Ni2PdInSn2 (Imma)

Ni2PdInSn2 was built from Ni3InSn2 (P6/mmm; itself a constructed crystal) by replacing 33.3% of the Ni by Pd in an ordered pattern.

How was it computed?
r2SCAN: meta-GGA DFT, gave the structure
HISS: hybrid DFT, relaxed for itself
PBEsol: plane-wave DFT, relaxed for itself
PET-OMat-S: machine-learned potential, relaxed for itself

Computing times, on virtual CPUs of a shared AMD EPYC server
Method | k-points | One run
r2SCAN | 7×7×7 | 2.1 min on 1 CPU
PBEsol | 7×7×7 | 83 s on 1 CPU
HISS | 7×7×7 | 64 s on 16 CPUs
PET-OMat-S | n/a | under 1 s on 1 CPU
One run is the wall time to compute the 12-atom cell from scratch, at fixed geometry with those k-points, plus any analysis of its bands, orbitals and charges, which differs between methods.

The properties listed below are for a state with no moment on Ni. HISS tends to make a metal's bands too wide and its moments too large, so a GGA is often nearer to measurement. HISS is a doubly range-separated hybrid on PBE, with exact exchange only at middle range. The density of states is a broadened average over interpolated bands, and can be 20% or more from the value at the Fermi level itself.

Where are the atoms?
data_Ni2PdInSn2
_symmetry_space_group_name_H-M 'Imma'
_symmetry_Int_Tables_number 74
_cell_length_a 8.609
_cell_length_b 9.334
_cell_length_c 5.437
_cell_angle_alpha 90
_cell_angle_beta 90
_cell_angle_gamma 90
loop_
_atom_site_label
_atom_site_fract_x
_atom_site_fract_y
_atom_site_fract_z
Ni1 0 0.25 0.2389
Pd1 0 0 0.5
Ni2 0 0 0
In1 0 0.75 0.2394
Sn1 0.25 0.088 0.25

What does the calculation predict?
Property | r2SCAN | HISS | PBEsol | PET-OMat-S
Formation energy (eV/atom) | −0.303 | n/a | −0.350 | −0.310
Volume per atom (Å³) | 18.20 | 17.88 | 17.93 | 18.73
Bulk modulus (GPa) | n/a | n/a | 124 | 108
Density of states within 0.4 eV of E_F (states/eV per atom) | 0.38 | 0.22 | 0.41 | n/a
Shear modulus (GPa) | n/a | n/a | 51 | 41
Debye temperature from elasticity (K) | n/a | n/a | 304 | 275

It has no band gap in r2SCAN. It has none in HISS either.

What is known of its stability?
At 0 K, r2SCAN finds no imaginary vibration at the zone centre. Its r2SCAN energy of mixing from Ni3InSn2 and Pd3InSn2 in the P6/mmm structure is +25 meV/atom.